Relaxed structures: P-62m Yb3Si5(10-10) on P63mc CdBr2(0001) [4H polytype]

1 cell of Yb3Si5(10-10) on 2 of CdBr2(0001), with [0001] along [11-20]; the film is strained by +0.9% and −4.9% in the plane and +1.7% along its normal. The learned potential PET-MAD placed the film on the substrate, for up to three pairs of terminations. DFT then relaxed up to 6 Å on each side of the interface, with the rest of the substrate held and the rest of the film rigid, and the same atoms of each slab alone.

The strained slab of P-62m Yb3Si5(10-10) alone (10 Si and 6 Yb atoms), relaxed in r2SCAN+rVV10:
16
Lattice="3.99 0 0 0 6.9108 0 0 0 24" pbc="T T F"
Si 2.178 1.659 7.088
Yb 0.183 6.46 7.229
Yb 0.183 2.846 9.05
Si 2.178 5.144 8.964
Si 2.179 0.615 9.127
Si 2.179 3.977 11.021
Yb 0.183 6.277 11.002
Si 2.179 1.624 11.226
Yb 0.184 2.861 12.995
Si 2.177 5.29 12.986
Si 2.179 4.129 15.037
Yb 0.182 6.472 14.965
Si 2.175 1.794 15.051
Si 2.176 0.727 17.136
Si 2.171 5.313 17.068
Yb 0.182 3.009 17.184

The interface (16 Br, 8 Cd, 10 Si and 6 Yb atoms), relaxed in r2SCAN+rVV10:
40
Lattice="3.99 0 0 0 6.9108 0 0 0 50.4" pbc="T T F"
Br 0 2.3 7.414
Br 1.995 5.755 7.414
Cd 1.996 1.148 8.975
Cd 0.001 4.603 8.975
Br 1.995 3.451 10.536
Br 0 6.907 10.536
Br 1.995 1.152 13.678
Br 0 4.607 13.678
Cd 0 2.304 15.249
Cd 1.995 5.759 15.249
Br 0 0 16.819
Br 1.995 3.455 16.819
Br 0 2.304 19.985
Br 1.995 5.759 19.985
Cd 1.995 1.152 21.555
Cd 0 4.607 21.555
Br 0 0 23.126
Br 1.995 3.455 23.126
Br 1.997 1.156 26.262
Br 0.001 4.542 26.306
Cd 1.997 5.752 27.818
Cd 0.001 2.253 27.872
Br 0.003 6.869 29.355
Br 1.993 3.432 29.499
Yb 1.972 3.375 32.65
Si 3.966 1.086 32.663
Si 3.966 5.609 32.683
Yb 1.971 6.851 34.649
Si 3.966 2.238 34.68
Si 3.965 4.605 34.827
Si 3.965 0.961 36.652
Yb 1.97 3.343 36.7
Si 3.965 2.197 38.643
Si 3.966 4.51 38.618
Yb 1.97 6.762 38.575
Si 3.963 0.996 40.659
Si 3.966 5.573 40.702
Yb 1.972 3.301 40.819
Yb 1.972 6.826 42.647
Si 3.962 4.63 42.799

The strained slab of P-62m Yb3Si5(10-10) alone (10 Si and 6 Yb atoms), relaxed in r2SCAN+rVV10:
16
Lattice="3.99 0 0 0 6.9108 0 0 0 24" pbc="T T F"
Si 3.961 1.085 7.026
Si 3.962 5.613 7.034
Yb 1.966 3.383 7.103
Yb 1.967 6.85 9.031
Si 3.961 2.233 9.06
Si 3.961 4.604 9.193
Si 3.961 0.968 11.039
Yb 1.966 3.354 11.083
Si 3.96 2.212 13.033
Si 3.962 4.525 13.008
Yb 1.966 6.778 12.965
Si 3.958 1.012 15.049
Si 3.961 5.588 15.092
Yb 1.967 3.316 15.209
Yb 1.967 6.841 17.037
Si 3.958 4.645 17.19
